Relaxed surfaces of Ho3Pd8Sb4 (Fm-3m)

Miller indices refer to the conventional cell with roughly a = 13.2 Å. A slab's termination, or an adsorbate's site, needn't be the most stable one. Unless it was free, the lattice is the bulk crystal's, which may come from another functional.

A (100) slab (12 Ho, 32 Pd and 16 Sb atoms), relaxed in RPBE with the first 30 atoms held:
60
Lattice="9.4483 0 0 0 9.4483 0 0 0 27.9106" pbc="T T F"
Sb 0 0 11.336
Sb 4.724 0 11.336
Ho 2.592 2.592 11.336
Ho 6.856 2.592 11.336
Sb 0 4.724 11.336
Sb 4.724 4.724 11.336
Ho 2.592 6.856 11.336
Ho 6.856 6.856 11.336
Pd 2.241 0 12.92
Pd 7.208 0 12.92
Pd 0 2.241 12.92
Pd 0 7.208 12.92
Pd 4.724 1.579 13.56
Pd 1.579 4.724 13.56
Pd 7.869 4.724 13.56
Pd 4.724 7.869 13.56
Ho 4.724 4.724 14.351
Sb 2.362 2.362 14.676
Sb 7.086 2.362 14.676
Sb 2.362 7.086 14.676
Sb 7.086 7.086 14.676
Ho 0 0 15.002
Pd 3.145 0 15.793
Pd 6.304 0 15.793
Pd 0 3.145 15.793
Pd 0 6.304 15.793
Pd 4.724 2.483 16.432
Pd 2.483 4.724 16.432
Pd 6.965 4.724 16.432
Pd 4.724 6.965 16.432
Ho 0 0 7.864
Sb 2.318 2.318 8.005
Sb 7.13 2.318 8.005
Sb 2.318 7.13 8.005
Sb 7.13 7.13 8.005
Ho 4.724 4.724 8.423
Pd 4.724 1.623 9.053
Pd 1.623 4.724 9.053
Pd 7.825 4.724 9.053
Pd 4.724 7.825 9.053
Pd 2.277 0 9.743
Pd 7.172 0 9.743
Pd 0 2.277 9.743
Pd 0 7.172 9.743
Ho 2.054 2.054 17.945
Ho 7.395 2.054 17.945
Ho 2.054 7.395 17.945
Ho 7.395 7.395 17.945
Sb 4.724 0 18.064
Sb 0 4.724 18.064
Sb 4.724 4.724 18.105
Pd 4.724 2.346 19.378
Pd 2.346 4.724 19.378
Pd 7.102 4.724 19.378
Pd 4.724 7.102 19.378
Sb 0 0 19.542
Pd 2.712 0 19.883
Pd 6.736 0 19.883
Pd 0 2.712 19.883
Pd 0 6.736 19.883

A (100) slab (12 Ho, 32 Pd and 16 Sb atoms), relaxed in RPBE with the first 30 atoms held:
60
Lattice="9.4483 0 0 0 9.4483 0 0 0 27.9106" pbc="T T F"
Pd 2.712 0 6.778
Pd 6.736 0 6.778
Pd 0 2.712 6.778
Pd 0 6.736 6.778
Sb 0 0 7.119
Pd 4.724 2.346 7.283
Pd 2.346 4.724 7.283
Pd 7.102 4.724 7.283
Pd 4.724 7.102 7.283
Sb 4.724 0 8.596
Sb 0 4.724 8.596
Sb 4.724 4.724 8.555
Ho 2.054 2.054 8.715
Ho 7.395 2.054 8.715
Ho 2.054 7.395 8.715
Ho 7.395 7.395 8.715
Pd 4.724 2.483 10.228
Pd 2.483 4.724 10.228
Pd 6.965 4.724 10.228
Pd 4.724 6.965 10.228
Pd 3.145 0 10.867
Pd 6.304 0 10.867
Pd 0 3.145 10.867
Pd 0 6.304 10.867
Ho 0 0 11.659
Sb 2.362 2.362 11.984
Sb 7.086 2.362 11.984
Sb 2.362 7.086 11.984
Sb 7.086 7.086 11.984
Ho 4.724 4.724 12.31
Pd 4.724 1.595 13.122
Pd 1.595 4.724 13.122
Pd 7.854 4.724 13.122
Pd 4.724 7.854 13.122
Pd 2.234 0 13.739
Pd 7.214 0 13.739
Pd 0 2.234 13.739
Pd 0 7.214 13.739
Sb 0 0 15.315
Sb 4.724 4.724 15.263
Sb 4.724 0 15.357
Ho 2.584 2.584 15.355
Ho 6.864 2.584 15.355
Sb 0 4.724 15.357
Ho 2.584 6.864 15.355
Ho 6.864 6.864 15.355
Pd 2.272 0 16.93
Pd 7.176 0 16.93
Pd 0 2.272 16.93
Pd 0 7.176 16.93
Pd 4.724 1.631 17.628
Pd 1.631 4.724 17.628
Pd 7.817 4.724 17.628
Pd 4.724 7.817 17.628
Ho 4.724 4.724 18.19
Sb 2.314 2.314 18.676
Sb 7.134 2.314 18.676
Sb 2.314 7.134 18.676
Sb 7.134 7.134 18.676
Ho 0 0 18.816

A (100) slab with C added as an adsorbate (1 C, 12 Ho, 32 Pd and 16 Sb atoms), relaxed in RPBE with the first 30 atoms held:
61
Lattice="9.4483 0 0 0 9.4483 0 0 0 27.9106" pbc="T T F"
Ho 0 0 6.614
Sb 2.318 2.318 6.755
Sb 7.13 2.318 6.755
Sb 2.318 7.13 6.755
Sb 7.13 7.13 6.755
Ho 4.724 4.724 7.173
Pd 4.724 1.623 7.803
Pd 1.623 4.724 7.803
Pd 7.825 4.724 7.803
Pd 4.724 7.825 7.803
Pd 2.277 0 8.493
Pd 7.172 0 8.493
Pd 0 2.277 8.493
Pd 0 7.172 8.493
Sb 0 0 10.086
Sb 4.724 0 10.086
Ho 2.592 2.592 10.086
Ho 6.856 2.592 10.086
Sb 0 4.724 10.086
Sb 4.724 4.724 10.086
Ho 2.592 6.856 10.086
Ho 6.856 6.856 10.086
Pd 2.241 0 11.67
Pd 7.208 0 11.67
Pd 0 2.241 11.67
Pd 0 7.208 11.67
Pd 4.724 1.579 12.31
Pd 1.579 4.724 12.31
Pd 7.869 4.724 12.31
Pd 4.724 7.869 12.31
Ho 4.721 4.721 13.108
Sb 2.331 2.331 13.353
Sb 7.115 2.312 13.411
Sb 2.312 7.115 13.411
Sb 7.137 7.137 13.457
Ho 9.44 9.44 13.845
Pd 9.443 3.174 14.624
Pd 3.174 9.443 14.624
Pd 9.445 6.24 14.677
Pd 6.24 9.445 14.677
Pd 4.716 2.536 15.139
Pd 2.536 4.716 15.139
Pd 6.908 4.726 15.07
Pd 4.726 6.908 15.07
Ho 1.977 1.977 16.462
Ho 7.398 2.017 16.616
Ho 2.017 7.398 16.616
Ho 7.303 7.303 16.738
Sb 4.758 4.758 16.795
Sb 4.623 0.04 16.997
Sb 0.04 4.623 16.997
Pd 7.075 4.469 18.095
Pd 4.469 7.075 18.095
Sb 9.395 9.395 18.202
Pd 4.462 2.476 18.266
Pd 2.476 4.462 18.266
Pd 6.742 0.122 18.592
Pd 0.122 6.742 18.592
Pd 2.55 0.555 18.875
Pd 0.555 2.55 18.875
C 2.585 2.585 19.074

A (100) slab with C added as an adsorbate (1 C, 12 Ho, 32 Pd and 16 Sb atoms), relaxed in RPBE with the first 30 atoms held:
61
Lattice="9.4483 0 0 0 9.4483 0 0 0 27.9106" pbc="T T F"
Ho 0 0 6.614
Sb 2.318 2.318 6.755
Sb 7.13 2.318 6.755
Sb 2.318 7.13 6.755
Sb 7.13 7.13 6.755
Ho 4.724 4.724 7.173
Pd 4.724 1.623 7.803
Pd 1.623 4.724 7.803
Pd 7.825 4.724 7.803
Pd 4.724 7.825 7.803
Pd 2.277 0 8.493
Pd 7.172 0 8.493
Pd 0 2.277 8.493
Pd 0 7.172 8.493
Sb 0 0 10.086
Sb 4.724 0 10.086
Ho 2.592 2.592 10.086
Ho 6.856 2.592 10.086
Sb 0 4.724 10.086
Sb 4.724 4.724 10.086
Ho 2.592 6.856 10.086
Ho 6.856 6.856 10.086
Pd 2.241 0 11.67
Pd 7.208 0 11.67
Pd 0 2.241 11.67
Pd 0 7.208 11.67
Pd 4.724 1.579 12.31
Pd 1.579 4.724 12.31
Pd 7.869 4.724 12.31
Pd 4.724 7.869 12.31
Ho 4.724 4.724 13.102
Sb 2.336 2.38 13.424
Sb 7.112 2.38 13.424
Sb 2.336 7.069 13.424
Sb 7.112 7.069 13.424
Ho 0 0 13.871
Pd 3.038 0 14.462
Pd 6.41 0 14.462
Pd 0 3.15 14.622
Pd 0 6.298 14.622
Pd 2.556 4.724 15.126
Pd 6.892 4.724 15.126
Pd 4.724 2.588 15.166
Pd 4.724 6.861 15.166
Sb 4.724 0 16.45
Ho 2.059 2.067 16.726
Ho 7.39 2.067 16.726
Ho 2.059 7.381 16.726
Ho 7.39 7.381 16.726
Sb 0 4.724 16.852
Sb 4.724 4.724 16.987
Pd 2.313 4.724 18.139
Pd 7.136 4.724 18.139
Sb 0 0 18.18
Pd 4.724 2.038 18.203
Pd 4.724 7.41 18.203
Pd 0 2.708 18.662
Pd 0 6.741 18.662
Pd 2.701 0 18.802
Pd 6.747 0 18.802
C 4.724 0 18.988

A (100) slab with C added as an adsorbate (1 C, 12 Ho, 32 Pd and 16 Sb atoms), relaxed in RPBE with the first 30 atoms held:
61
Lattice="9.4483 0 0 0 9.4483 0 0 0 27.9106" pbc="T T F"
Pd 2.712 0 6.778
Pd 6.736 0 6.778
Pd 0 2.712 6.778
Pd 0 6.736 6.778
Sb 0 0 7.119
Pd 4.724 2.346 7.283
Pd 2.346 4.724 7.283
Pd 7.102 4.724 7.283
Pd 4.724 7.102 7.283
Sb 4.724 0 8.596
Sb 0 4.724 8.596
Sb 4.724 4.724 8.555
Ho 2.054 2.054 8.715
Ho 7.395 2.054 8.715
Ho 2.054 7.395 8.715
Ho 7.395 7.395 8.715
Pd 4.724 2.483 10.228
Pd 2.483 4.724 10.228
Pd 6.965 4.724 10.228
Pd 4.724 6.965 10.228
Pd 3.145 0 10.867
Pd 6.304 0 10.867
Pd 0 3.145 10.867
Pd 0 6.304 10.867
Ho 0 0 11.659
Sb 2.362 2.362 11.984
Sb 7.086 2.362 11.984
Sb 2.362 7.086 11.984
Sb 7.086 7.086 11.984
Ho 4.724 4.724 12.31
Pd 4.721 1.615 13.098
Pd 1.615 4.721 13.098
Pd 7.851 4.721 13.135
Pd 4.721 7.851 13.135
Pd 7.2 0.015 13.733
Pd 0.015 7.2 13.733
Pd 2.221 0.015 13.768
Pd 0.015 2.221 13.768
Sb 4.791 4.791 15.24
Sb 4.685 0.044 15.331
Sb 0.044 4.685 15.331
Ho 6.902 6.902 15.346
Sb 9.423 9.423 15.323
Ho 2.632 2.632 15.424
Ho 6.852 2.6 15.355
Ho 2.6 6.852 15.355
Pd 7.095 0.038 16.912
Pd 0.038 7.095 16.912
Pd 9.445 2.209 16.953
Pd 2.209 9.445 16.953
Pd 4.626 1.749 17.567
Pd 1.749 4.626 17.567
Pd 7.95 4.713 17.605
Pd 4.713 7.95 17.605
C 3.276 3.276 18.106
Ho 4.892 4.892 18.215
Sb 7.124 2.332 18.639
Sb 2.332 7.124 18.639
Sb 7.088 7.088 18.663
Ho 9.233 9.233 18.831
Sb 1.917 1.917 18.94

A (100) slab (12 Ho, 32 Pd and 16 Sb atoms), relaxed in RPBE with the first 30 atoms held:
60
Lattice="9.4483 0 0 0 9.4483 0 0 0 27.9106" pbc="T T F"
Ho 0 0 6.614
Sb 2.318 2.318 6.755
Sb 7.13 2.318 6.755
Sb 2.318 7.13 6.755
Sb 7.13 7.13 6.755
Ho 4.724 4.724 7.173
Pd 4.724 1.623 7.803
Pd 1.623 4.724 7.803
Pd 7.825 4.724 7.803
Pd 4.724 7.825 7.803
Pd 2.277 0 8.493
Pd 7.172 0 8.493
Pd 0 2.277 8.493
Pd 0 7.172 8.493
Sb 0 0 10.086
Sb 4.724 0 10.086
Ho 2.592 2.592 10.086
Ho 6.856 2.592 10.086
Sb 0 4.724 10.086
Sb 4.724 4.724 10.086
Ho 2.592 6.856 10.086
Ho 6.856 6.856 10.086
Pd 2.241 0 11.67
Pd 7.208 0 11.67
Pd 0 2.241 11.67
Pd 0 7.208 11.67
Pd 4.724 1.579 12.31
Pd 1.579 4.724 12.31
Pd 7.869 4.724 12.31
Pd 4.724 7.869 12.31
Ho 4.723 4.723 13.107
Sb 2.325 2.325 13.417
Sb 7.122 2.325 13.418
Sb 2.325 7.122 13.418
Sb 7.123 7.123 13.418
Ho -0.001 -0.001 13.862
Pd 3.155 -0.001 14.614
Pd -0.001 3.155 14.614
Pd 9.447 6.29 14.614
Pd 6.29 9.447 14.614
Pd 4.723 2.537 15.084
Pd 2.537 4.723 15.084
Pd 6.908 4.722 15.083
Pd 4.722 6.908 15.083
Ho 2.07 2.07 16.685
Ho 7.377 2.066 16.687
Ho 2.066 7.377 16.687
Ho 7.373 7.373 16.687
Sb 4.722 4.722 16.817
Sb 9.446 4.722 16.854
Sb 4.722 9.446 16.854
Pd 4.726 2.361 18.099
Pd 2.361 4.726 18.099
Pd 7.082 4.714 18.099
Pd 4.714 7.082 18.099
Sb 9.445 9.445 18.222
Pd 2.689 0.005 18.633
Pd 0.005 2.689 18.633
Pd 9.444 6.752 18.634
Pd 6.752 9.444 18.634

A (100) slab with CH3 added as an adsorbate (1 C, 3 H, 12 Ho, 32 Pd and 16 Sb atoms), relaxed in RPBE with the first 30 atoms held:
64
Lattice="9.4483 0 0 0 9.4483 0 0 0 27.9106" pbc="T T F"
Pd 2.712 0 6.778
Pd 6.736 0 6.778
Pd 0 2.712 6.778
Pd 0 6.736 6.778
Sb 0 0 7.119
Pd 4.724 2.346 7.283
Pd 2.346 4.724 7.283
Pd 7.102 4.724 7.283
Pd 4.724 7.102 7.283
Sb 4.724 0 8.596
Sb 0 4.724 8.596
Sb 4.724 4.724 8.555
Ho 2.054 2.054 8.715
Ho 7.395 2.054 8.715
Ho 2.054 7.395 8.715
Ho 7.395 7.395 8.715
Pd 4.724 2.483 10.228
Pd 2.483 4.724 10.228
Pd 6.965 4.724 10.228
Pd 4.724 6.965 10.228
Pd 3.145 0 10.867
Pd 6.304 0 10.867
Pd 0 3.145 10.867
Pd 0 6.304 10.867
Ho 0 0 11.659
Sb 2.362 2.362 11.984
Sb 7.086 2.362 11.984
Sb 2.362 7.086 11.984
Sb 7.086 7.086 11.984
Ho 4.724 4.724 12.31
Pd 4.724 1.598 13.127
Pd 1.598 4.724 13.128
Pd 7.851 4.724 13.126
Pd 4.724 7.85 13.127
Pd 2.22 -0.001 13.734
Pd 7.227 -0.001 13.734
Pd 0 2.22 13.734
Pd 0 7.227 13.734
Sb 4.722 4.722 15.256
Ho 2.577 6.869 15.35
Ho 6.869 6.867 15.349
Ho 2.577 2.575 15.352
Ho 6.869 2.577 15.35
Sb 9.447 4.723 15.356
Sb 4.723 9.447 15.356
Sb 9.447 9.446 15.37
Pd 9.447 2.29 16.95
Pd 9.447 7.158 16.958
Pd 2.287 9.445 16.958
Pd 7.154 9.445 16.951
Pd 4.721 1.633 17.611
Pd 1.636 4.721 17.606
Pd 7.812 4.721 17.609
Pd 4.721 7.809 17.604
Ho 4.724 4.717 18.189
Sb 7.116 2.328 18.649
Sb 2.334 7.109 18.65
Sb 7.11 7.112 18.647
Sb 2.329 2.331 18.651
Ho 0.003 9.436 19.152
C 0.046 9.349 21.49
H 1.032 0.184 21.901
H 9.275 8.335 21.87
H 8.754 0.578 21.954

A (100) slab with CH3 added as an adsorbate (1 C, 3 H, 12 Ho, 32 Pd and 16 Sb atoms), relaxed in RPBE with the first 30 atoms held:
64
Lattice="9.4483 0 0 0 9.4483 0 0 0 27.9106" pbc="T T F"
Pd 2.712 0 6.778
Pd 6.736 0 6.778
Pd 0 2.712 6.778
Pd 0 6.736 6.778
Sb 0 0 7.119
Pd 4.724 2.346 7.283
Pd 2.346 4.724 7.283
Pd 7.102 4.724 7.283
Pd 4.724 7.102 7.283
Sb 4.724 0 8.596
Sb 0 4.724 8.596
Sb 4.724 4.724 8.555
Ho 2.054 2.054 8.715
Ho 7.395 2.054 8.715
Ho 2.054 7.395 8.715
Ho 7.395 7.395 8.715
Pd 4.724 2.483 10.228
Pd 2.483 4.724 10.228
Pd 6.965 4.724 10.228
Pd 4.724 6.965 10.228
Pd 3.145 0 10.867
Pd 6.304 0 10.867
Pd 0 3.145 10.867
Pd 0 6.304 10.867
Ho 0 0 11.659
Sb 2.362 2.362 11.984
Sb 7.086 2.362 11.984
Sb 2.362 7.086 11.984
Sb 7.086 7.086 11.984
Ho 4.724 4.724 12.31
Pd 4.725 1.603 13.13
Pd 1.603 4.724 13.126
Pd 7.852 4.724 13.111
Pd 4.724 7.852 13.109
Pd 7.22 0.009 13.741
Pd 9.44 2.233 13.738
Pd 0.012 7.214 13.741
Pd 2.237 9.439 13.737
Ho 2.586 2.58 15.341
Sb 4.742 4.726 15.293
Ho 6.873 6.867 15.257
Sb 0.001 9.441 15.314
Ho 6.861 2.551 15.379
Sb 9.434 4.719 15.35
Ho 2.565 6.847 15.368
Sb 4.729 9.426 15.351
Pd 2.28 0.007 16.908
Pd 0.019 2.262 16.913
Pd 9.361 7.156 16.954
Pd 7.172 9.35 16.962
Pd 4.73 1.578 17.65
Pd 1.592 4.709 17.644
Pd 7.836 4.626 17.669
Pd 4.648 7.822 17.667
Ho 4.636 4.62 18.213
Sb 7.032 7.013 18.554
Sb 7.126 2.242 18.705
Sb 2.32 2.303 18.688
Sb 2.26 7.11 18.692
Ho 0.059 0.041 18.791
C 7.746 7.7 20.577
H 8.812 7.459 20.716
H 7.521 8.771 20.711
H 7.174 7.146 21.331
